Relaxed structures: P-6m2 ZrTe(11-20) on P63/mmc Ti(0001)

2 cells of ZrTe(11-20) on 7 of Ti(0001), with [1-101] along [5-4-10]; the film is strained by +2.4% and +0.1% in the plane and −0.9% along its normal. The learned potential PET-MAD placed the film on the substrate, for up to three pairs of terminations. DFT then relaxed up to 6 Å on each side of the interface, with the rest of the substrate held and the rest of the film rigid, and the same atoms of each slab alone.

The interface (14 Te, 35 Ti and 14 Zr atoms), relaxed in r2SCAN+rVV10:
63
Lattice="-1.465 7.6124 0 -5.86 -5.0749 0 0 0 36" pbc="T T F"
Ti -5.869 -1.69 6.525
Ti -2.939 -1.69 6.525
Ti -4.404 0.847 6.525
Ti -1.474 0.847 6.525
Ti -5.869 3.385 6.525
Ti -2.939 3.385 6.525
Ti -1.474 5.922 6.525
Ti -5.86 -3.384 8.696
Ti -4.395 -0.847 8.696
Ti -1.465 -0.847 8.696
Ti -5.86 1.691 8.696
Ti -2.93 1.691 8.696
Ti -4.395 4.228 8.696
Ti -1.465 4.228 8.696
Ti -5.86 -1.692 11.055
Ti -2.93 -1.692 11.055
Ti -4.395 0.846 11.055
Ti -1.465 0.846 11.055
Ti -5.86 3.383 11.055
Ti -2.93 3.383 11.055
Ti -1.465 5.921 11.055
Ti -4.38 4.302 13.231
Ti -5.752 1.639 13.316
Ti -1.417 4.251 13.338
Ti -5.986 -3.345 13.401
Ti -1.387 -0.8 13.42
Ti -4.462 -0.905 13.5
Ti -2.901 1.578 13.473
Ti -5.857 3.397 15.31
Ti -3.033 3.478 15.435
Ti -2.85 -1.75 15.582
Ti -1.356 5.94 15.582
Ti -4.313 0.843 15.738
Ti -5.952 -1.831 15.776
Ti -1.344 0.662 15.929
Te -5.795 -0.091 17.941
Te -2.762 2.342 17.887
Zr -5.718 2.874 17.928
Zr -2.833 5.287 18.053
Te -3.596 -2.624 19.814
Te -0.638 -0.097 19.783
Zr -3.551 0.307 19.801
Zr -0.631 2.841 19.824
Te -5.774 -0.082 21.682
Te -2.853 2.448 21.676
Zr -5.771 2.855 21.686
Zr -2.829 5.402 21.695
Te -3.577 -2.626 23.558
Te -0.647 -0.089 23.558
Zr -3.564 0.318 23.558
Zr -0.634 2.856 23.558
Te -5.744 -0.124 25.443
Te -2.814 2.414 25.443
Zr -5.722 2.811 25.426
Zr -2.792 5.348 25.426
Te -3.548 -2.659 27.343
Te -0.618 -0.122 27.343
Zr -3.565 0.319 27.328
Zr -0.635 2.856 27.328
Zr -5.359 2.388 28.611
Zr -2.429 4.925 28.611
Te -5.553 -0.344 29.53
Te -2.623 2.193 29.53

The strained slab of P-6m2 ZrTe(11-20) alone (14 Te and 14 Zr atoms), relaxed in r2SCAN+rVV10:
28
Lattice="-1.465 7.6124 0 -5.86 -5.0749 0 0 0 25.6" pbc="T T F"
Te -5.566 -0.254 6.841
Te -2.637 2.285 6.841
Zr -5.38 2.489 7.751
Zr -2.447 5.029 7.751
Te -3.562 -2.567 9.017
Te -0.632 -0.029 9.018
Zr -3.559 0.39 9.024
Zr -0.629 2.928 9.024
Te -5.741 -0.05 10.928
Te -2.811 2.487 10.928
Zr -5.729 2.895 10.922
Zr -2.799 5.433 10.922
Te -3.558 -2.57 12.8
Te -0.628 -0.033 12.8
Zr -3.545 0.374 12.8
Zr -0.615 2.912 12.8
Te -5.725 -0.068 14.685
Te -2.795 2.469 14.685
Zr -5.703 2.867 14.668
Zr -2.773 5.404 14.668
Te -3.529 -2.604 16.585
Te -0.599 -0.066 16.585
Zr -3.546 0.375 16.571
Zr -0.616 2.912 16.571
Zr -5.34 2.444 17.853
Zr -2.41 4.981 17.853
Te -5.534 -0.288 18.772
Te -2.604 2.249 18.772
